Relaxed crystal structures

Na2MgSiO4 (Pc), relaxed in PBE:
{"group": "Pc", "cell": {"a": 5.334, "b": 5.572, "c": 8.814, "beta": 127.06}, "sites": [["Na", "2a", 0, 0.1657, 0], ["Na", "2a", 0.2522, 0.3178, 0.7553], ["Mg", "2a", 0.7364, 0.3142, 0.2493], ["Si", "2a", 0.4854, 0.1876, 0.502], ["O", "2a", 0.1495, 0.2132, 0.472], ["O", "2a", 0.4366, 0.2896, 0.3097], ["O", "2a", 0.5897, 0.0989, 0.0327], ["O", "2a", 0.756, 0.3453, 0.6928]]}

Na4WO5 (P-1), relaxed in PBE:
{"group": "P-1", "cell": {"a": 5.763, "b": 8.57, "c": 5.719, "alpha": 101.25, "beta": 102.39, "gamma": 109.36}, "sites": [["W", "2i", 0.2044, 0.2056, 0.1025], ["Na", "1c", 0, 0.5, 0], ["Na", "1b", 0, 0, 0.5], ["Na", "2i", 0.587, 0.097, 0.792], ["Na", "2i", 0.3947, 0.3973, 0.6983], ["Na", "2i", 0.1997, 0.7115, 0.5917], ["O", "2i", 0.1537, 0.9646, 0.8871], ["O", "2i", 0.522, 0.3138, 0.0543], ["O", "2i", 0.1774, 0.3962, 0.3049], ["O", "2i", 0.3702, 0.1564, 0.3935], ["O", "2i", 0.0215, 0.2416, 0.8067]]}

Na4SiO4 (P-1), relaxed in PBE:
{"group": "P-1", "cell": {"a": 5.633, "b": 5.642, "c": 8.526, "alpha": 81.12, "beta": 71.72, "gamma": 67.63}, "sites": [["Si", "2i", 0.1568, 0.7755, 0.247], ["O", "2i", 0.346, 0.9574, 0.194], ["O", "2i", 0.1507, 0.6499, 0.0864], ["O", "2i", 0.2912, 0.5369, 0.3717], ["O", "2i", 0.8507, 0.9565, 0.3521], ["Na", "2i", 0.2365, 0.257, -0.0163], ["Na", "2i", 0.6034, 0.2333, 0.1707], ["Na", "2i", 0.0487, 0.2631, 0.3926], ["Na", "2i", 0.5199, 0.7657, 0.4362]]}

Na4TiO4 (P-1), relaxed in PBE:
{"group": "P-1", "cell": {"a": 5.799, "b": 5.816, "c": 8.78, "alpha": 81.96, "beta": 71.42, "gamma": 68.43}, "sites": [["Ti", "2i", 0.158, 0.7795, 0.2417], ["O", "2i", 0.3624, 0.973, 0.1949], ["O", "2i", 0.1488, 0.6595, 0.0636], ["O", "2i", 0.2947, 0.5253, 0.3747], ["O", "2i", 0.8345, 0.9695, 0.3632], ["Na", "2i", 0.2412, 0.2583, 0.9894], ["Na", "2i", 0.6127, 0.2245, 0.1836], ["Na", "2i", 0.0576, 0.2558, 0.3999], ["Na", "2i", 0.5204, 0.7648, 0.4353]]}

Na4SiO4 (P-421c), relaxed in PBE:
{"group": "P-42_1c", "cell": {"a": 6.555, "c": 5.549}, "sites": [["Si", "2a", 0, 0, 0], ["O", "8e", 0.0644, 0.1994, 0.1704], ["Na", "8e", 0.3962, 0.2086, 0.9713]]}

Na4WO5 (I4), relaxed in PBE:
{"group": "I4", "cell": {"a": 7.187, "c": 5.131}, "sites": [["W", "2a", 0, 0, 0.06], ["O", "2a", 0, 0, 0.414], ["O", "8c", 0.2471, 0.0787, -0.0192], ["Na", "8c", 0.1973, 0.4071, 0.0201]]}

Na4WO5 (C2/m), relaxed in PBE:
{"group": "C2/m", "cell": {"a": 5.758, "b": 16.061, "c": 5.724, "beta": 109.84}, "sites": [["W", "4g", 0, 0.104, 0], ["O", "4i", 0.197, 0, 0.1974], ["O", "8j", 0.217, 0.1791, 0.2208], ["O", "8j", 0.7968, 0.0996, 0.2031], ["Na", "4g", 0, 0.3026, 0], ["Na", "2b", 0, 0.5, 0], ["Na", "2c", 0, 0, 0.5], ["Na", "4h", 0, 0.2012, 0.5], ["Na", "4h", 0, 0.4073, 0.5]]}

Na4MoO5 (P-1), relaxed in PBE:
{"group": "P-1", "cell": {"a": 5.783, "b": 8.595, "c": 5.703, "alpha": 101.2, "beta": 102.81, "gamma": 108.61}, "sites": [["Mo", "2i", 0.2317, 0.2068, 0.09], ["Na", "1c", 0, 0.5, 0], ["Na", "1b", 0, 0, 0.5], ["Na", "2i", 0.6019, 0.1014, 0.7905], ["Na", "2i", 0.3986, 0.3978, 0.6881], ["Na", "2i", 0.1881, 0.7215, 0.6023], ["O", "2i", 0.1706, 0.9785, 0.8922], ["O", "2i", 0.5412, 0.3234, 0.0545], ["O", "2i", 0.1787, 0.3868, 0.2933], ["O", "2i", 0.3786, 0.1574, 0.3897], ["O", "2i", 0.0296, 0.2413, 0.8023]]}

Na4WO5 (P-1), relaxed in PBE:
{"group": "P-1", "cell": {"a": 5.754, "b": 6.499, "c": 7.43, "alpha": 104.98, "beta": 107.22, "gamma": 71.79}, "sites": [["W", "2i", 0.0968, 0.1553, 0.2089], ["O", "2i", 0.153, 0.039, 0.9242], ["O", "2i", 0.3445, 0.313, 0.2755], ["O", "2i", 0.0045, 0.2275, 0.4416], ["O", "2i", 0.3485, 0.8943, 0.2795], ["O", "2i", 0.8406, 0.4024, 0.118], ["Na", "2i", 0.3186, 0.4435, 0.6083], ["Na", "2i", 0.5125, 0.7478, 0.0051], ["Na", "2i", 0.6967, 0.0454, 0.3959], ["Na", "2i", 0.9034, 0.3509, 0.8039]]}

Na4WO5 (P-1), relaxed in PBE:
{"group": "P-1", "cell": {"a": 5.728, "b": 6.509, "c": 7.359, "alpha": 103.81, "beta": 81.01, "gamma": 73.83}, "sites": [["W", "2i", 0.8995, 0.2029, 0.2109], ["O", "2i", 0.8458, 0.1143, 0.9202], ["O", "2i", 0.6481, 0.4839, 0.2683], ["O", "2i", 0.9861, 0.2311, 0.4465], ["O", "2i", 0.1476, 0.3212, 0.1176], ["O", "2i", 0.6533, 0.0684, 0.2867], ["Na", "2i", 0.6976, 0.6062, 0.6034], ["Na", "1d", 0.5, 0, 0], ["Na", "1e", 0.5, 0.5, 0], ["Na", "2i", 0.0944, 0.3037, 0.8025], ["Na", "2i", 0.6826, 0.1054, 0.6102]]}
